Relaxed crystal structures

V2In2C (P-3m1), relaxed in r2SCAN:
{"group": "P-3m1", "cell": {"a": 3.145, "c": 9.159}, "sites": [["C", "1a", 0, 0, 0], ["V", "2d", "1/3", "2/3", 0.1049], ["In", "2d", "2/3", "1/3", 0.3577]]}

V4InB4 (Pmmn), relaxed in r2SCAN:
{"group": "Pmmn", "origin": 2, "cell": {"a": 3.028, "b": 2.957, "c": 21.445}, "sites": [["V", "2b", 0.25, 0.75, 0.0384], ["B", "2b", 0.25, 0.75, 0.93], ["B", "2a", 0.25, 0.25, 0.8832], ["V", "2a", 0.25, 0.25, 0.1482], ["V", "2a", 0.25, 0.25, 0.7748], ["B", "2a", 0.25, 0.25, 0.2577], ["B", "2b", 0.25, 0.75, 0.3018], ["V", "2b", 0.25, 0.75, 0.6647], ["In", "2b", 0.25, 0.75, 0.4296]]}

V4InB4 (Immm), relaxed in r2SCAN:
{"group": "Immm", "cell": {"a": 3.029, "b": 2.96, "c": 42.663}, "sites": [["V", "4j", 0, 0.5, 0.2693], ["B", "4j", 0, 0.5, 0.2149], ["B", "4i", 0, 0, 0.1913], ["V", "4i", 0, 0, 0.3244], ["V", "4i", 0, 0, 0.1368], ["B", "4i", 0, 0, 0.3795], ["B", "4j", 0, 0.5, 0.4016], ["V", "4j", 0, 0.5, 0.0815], ["In", "4j", 0, 0.5, 0.4657]]}

V2W15In2 (P4/mmm), relaxed in r2SCAN:
{"group": "P4/mmm", "cell": {"a": 3.167, "c": 31.619}, "sites": [["W", "1a", 0, 0, 0], ["W", "2h", 0.5, 0.5, 0.0501], ["W", "2g", 0, 0, 0.1002], ["W", "2h", 0.5, 0.5, 0.1503], ["W", "2g", 0, 0, 0.2005], ["W", "2h", 0.5, 0.5, 0.2504], ["W", "2g", 0, 0, 0.3005], ["W", "2h", 0.5, 0.5, 0.3507], ["V", "2g", 0, 0, 0.3956], ["In", "2h", 0.5, 0.5, 0.4537]]}

V13In2 (P4/mmm), relaxed in r2SCAN:
{"group": "P4/mmm", "cell": {"a": 3.033, "c": 24.701}, "sites": [["V", "1a", 0, 0, 0], ["V", "2h", 0.5, 0.5, 0.0614], ["V", "2g", 0, 0, 0.1202], ["V", "2h", 0.5, 0.5, 0.1804], ["V", "2g", 0, 0, 0.2432], ["V", "2h", 0.5, 0.5, 0.3018], ["V", "2g", 0, 0, 0.3594], ["In", "2h", 0.5, 0.5, 0.4405]]}

V2Mo15In2 (P4/mmm), relaxed in r2SCAN:
{"group": "P4/mmm", "cell": {"a": 3.137, "c": 31.532}, "sites": [["Mo", "1a", 0, 0, 0], ["Mo", "2h", 0.5, 0.5, 0.0501], ["Mo", "2g", 0, 0, 0.1003], ["Mo", "2h", 0.5, 0.5, 0.1504], ["Mo", "2g", 0, 0, 0.2002], ["Mo", "2h", 0.5, 0.5, 0.2508], ["Mo", "2g", 0, 0, 0.3], ["V", "2h", 0.5, 0.5, 0.3483], ["Mo", "2g", 0, 0, 0.3929], ["In", "2h", 0.5, 0.5, 0.453]]}

VW8In (I4/mmm), relaxed in r2SCAN:
{"group": "I4/mmm", "cell": {"a": 3.165, "c": 66.395}, "sites": [["In", "4e", 0, 0, 0.0221], ["V", "4e", 0, 0, 0.4504], ["W", "4e", 0, 0, 0.071], ["W", "4e", 0, 0, 0.4051], ["W", "4e", 0, 0, 0.1188], ["W", "4e", 0, 0, 0.3574], ["W", "4e", 0, 0, 0.1665], ["W", "4e", 0, 0, 0.3097], ["W", "4e", 0, 0, 0.2142], ["W", "4e", 0, 0, 0.262]]}

Ta15V2In2 (P4/mmm), relaxed in r2SCAN:
{"group": "P4/mmm", "cell": {"a": 3.262, "c": 32.902}, "sites": [["Ta", "1a", 0, 0, 0], ["Ta", "2h", 0.5, 0.5, 0.0508], ["Ta", "2g", 0, 0, 0.102], ["Ta", "2h", 0.5, 0.5, 0.1533], ["Ta", "2g", 0, 0, 0.2042], ["Ta", "2h", 0.5, 0.5, 0.2549], ["Ta", "2g", 0, 0, 0.3075], ["V", "2h", 0.5, 0.5, 0.3543], ["Ta", "2g", 0, 0, 0.3965], ["In", "2h", 0.5, 0.5, 0.4553]]}

VW8In (I4/mmm), relaxed in PBEsol:
{"group": "I4/mmm", "cell": {"a": 3.147, "c": 65.881}, "sites": [["In", "4e", 0, 0, 0.0223], ["V", "4e", 0, 0, 0.4509], ["W", "4e", 0, 0, 0.0703], ["W", "4e", 0, 0, 0.4059], ["W", "4e", 0, 0, 0.1183], ["W", "4e", 0, 0, 0.358], ["W", "4e", 0, 0, 0.1661], ["W", "4e", 0, 0, 0.31], ["W", "4e", 0, 0, 0.2141], ["W", "4e", 0, 0, 0.262]]}

VW8In (P4/nmm), relaxed in r2SCAN:
{"group": "P4/nmm", "origin": 2, "cell": {"a": 3.158, "c": 66.524}, "sites": [["In", "2c", 0.25, 0.25, 0.0208], ["In", "2c", 0.25, 0.25, 0.9406], ["V", "2c", 0.25, 0.25, 0.0872], ["W", "2c", 0.25, 0.25, 0.8914], ["W", "2c", 0.25, 0.25, 0.1325], ["W", "2c", 0.25, 0.25, 0.8436], ["W", "2c", 0.25, 0.25, 0.1802], ["W", "2c", 0.25, 0.25, 0.7959], ["W", "2c", 0.25, 0.25, 0.2279], ["W", "2c", 0.25, 0.25, 0.7481], ["W", "2c", 0.25, 0.25, 0.2755], ["V", "2c", 0.25, 0.25, 0.7017], ["W", "2c", 0.25, 0.25, 0.3211], ["W", "2c", 0.25, 0.25, 0.6553], ["W", "2c", 0.25, 0.25, 0.3687], ["W", "2c", 0.25, 0.25, 0.6075], ["W", "2c", 0.25, 0.25, 0.4164], ["W", "2c", 0.25, 0.25, 0.5597], ["W", "2c", 0.25, 0.25, 0.4642], ["W", "2c", 0.25, 0.25, 0.5119]]}

VW8In (R3m), relaxed in r2SCAN:
{"group": "R3m", "cell": {"a": 4.489, "c": 27.601}, "sites": [["In", "3a", 0, 0, 0], ["W", "3a", 0, 0, 0.1011], ["W", "3a", 0, 0, 0.1985], ["W", "3a", 0, 0, 0.2947], ["W", "3a", 0, 0, 0.397], ["W", "3a", 0, 0, 0.4983], ["W", "3a", 0, 0, 0.5993], ["V", "3a", 0, 0, 0.7026], ["W", "3a", 0, 0, 0.7976], ["W", "3a", 0, 0, 0.8957]]}
